Relaxed crystal structures

Ba4Mn2Nb2O11 (C2/m), relaxed in r2SCAN+U:
{"group": "C2/m", "cell": {"a": 11.646, "b": 8.238, "c": 5.812, "beta": 89.99}, "sites": [["Ba", "8j", 0.1237, 0.2502, 0.7397], ["Mn", "4i", 0.1315, 0, 0.269], ["Nb", "4i", 0.3719, 0, 0.7584], ["O", "2c", 0, 0, 0.5], ["O", "2b", 0.5, 0, 0], ["O", "2d", 0.5, 0, 0.5], ["O", "4i", 0.2633, 0, 0.504], ["O", "4i", 0.2483, 0, 0.9821], ["O", "8j", 0.1171, 0.26, 0.2317]]}

Ba4Mn2Nb2O11 (Pm), relaxed in r2SCAN+U:
{"group": "Pm", "cell": {"a": 5.867, "b": 9.769, "c": 5.883, "beta": 119.8}, "sites": [["Ba", "1a", 0, 0, 0], ["Ba", "1b", 0.3358, 0.5, 0.6297], ["Ba", "2c", 0.6603, 0.2589, 0.3297], ["Mn", "2c", 0.0086, 0.366, 0.9672], ["Nb", "2c", 0.3339, 0.1458, 0.6621], ["O", "1a", 0.0402, 0, 0.5209], ["O", "1a", 0.4775, 0, 0.5044], ["O", "1a", 0.5031, 0, 0.9569], ["O", "1b", 0.3114, 0.5, 0.1636], ["O", "1b", 0.8589, 0.5, 0.641], ["O", "2c", 0.1519, 0.2495, 0.3435], ["O", "2c", 0.1787, 0.2304, 0.8424], ["O", "2c", 0.6494, 0.2574, 0.8218]]}

Ba4MnNbO8 (Cmmm), relaxed in r2SCAN+U:
{"group": "Cmmm", "cell": {"a": 13.144, "b": 5.819, "c": 5.806}, "sites": [["Mn", "2a", 0, 0, 0], ["Nb", "2c", 0.5, 0, 0.5], ["Ba", "4g", 0.3542, 0, 0], ["Ba", "4h", 0.1429, 0, 0.5], ["O", "4g", 0.1477, 0, 0], ["O", "4h", 0.3461, 0, 0.5], ["O", "8n", 0, 0.259, 0.2579]]}

Ba3MnNbO7 (I4mm), relaxed in r2SCAN+U:
{"group": "I4mm", "cell": {"a": 4.024, "c": 22.154}, "sites": [["Ba", "2a", 0, 0, 0.505], ["Ba", "2a", 0, 0, 0.6742], ["Ba", "2a", 0, 0, 0.3029], ["Mn", "2a", 0, 0, 0.0948], ["Nb", "2a", 0, 0, 0.8991], ["O", "2a", 0, 0, -0.0148], ["O", "2a", 0, 0, 0.1883], ["O", "2a", 0, 0, 0.808], ["O", "4b", 0, 0.5, 0.089], ["O", "4b", 0, 0.5, 0.8964]]}

Ba3MnNbO7 (I4mm), relaxed in r2SCAN+U:
{"group": "I4mm", "cell": {"a": 4.048, "c": 21.74}, "sites": [["Ba", "2a", 0, 0, 0], ["Ba", "2a", 0, 0, 0.169], ["Ba", "2a", 0, 0, 0.3699], ["Mn", "2a", 0, 0, 0.58], ["Nb", "2a", 0, 0, 0.7733], ["O", "2a", 0, 0, 0.4871], ["O", "2a", 0, 0, 0.6851], ["O", "2a", 0, 0, 0.8657], ["O", "4b", 0, 0.5, 0.0846], ["O", "4b", 0, 0.5, 0.2759]]}

Ba4MnNbO9 (P2), relaxed in r2SCAN+U:
{"group": "P2", "cell": {"a": 5.574, "b": 5.555, "c": 8.5, "beta": 111.9}, "sites": [["Mn", "1a", 0, 0, 0], ["Nb", "1c", 0.5, 0.5073, 0], ["Ba", "2e", 0.6404, 0.0075, 0.2651], ["Ba", "2e", 0.1594, 0.4931, 0.2696], ["O", "1d", 0.5, 0.1852, 0.5], ["O", "2e", 0.1122, 0.9999, 0.2398], ["O", "2e", 0.663, 0.5157, 0.2503], ["O", "2e", 0.252, 0.2518, 0.0098], ["O", "2e", 0.2513, 0.7577, 0.0126]]}

Ba4Mn2Nb2O11 (C2/m), relaxed in r2SCAN+U:
{"group": "C2/m", "cell": {"a": 10.052, "b": 5.835, "c": 10.049, "beta": 108.68}, "sites": [["Ba", "2b", 0, 0.5, 0], ["Ba", "2c", 0, 0, 0.5], ["Ba", "4i", 0.2561, 0, 0.2419], ["Mn", "4i", 0.8636, 0, 0.128], ["Nb", "4i", 0.6261, 0, 0.3698], ["O", "4i", 0.7565, 0, 0.268], ["O", "2d", 0.5, 0, 0.5], ["O", "4e", 0.25, 0.25, 0], ["O", "4f", 0.25, 0.25, 0.5], ["O", "8j", 0.0146, 0.2587, 0.2538]]}

Ba4Mn2Nb2O11 (I4/mmm), relaxed in PBEsol:
{"group": "I4/mmm", "cell": {"a": 5.737, "c": 16.315}, "sites": [["Ba", "4c", 0, 0.5, 0], ["Ba", "4d", 0, 0.5, 0.25], ["Mn", "4e", 0, 0, 0.1334], ["Nb", "4e", 0, 0, 0.3758], ["O", "4e", 0, 0, 0.2555], ["O", "2b", 0, 0, 0.5], ["O", "16m", 0.2545, 0.2545, 0.1194]]}
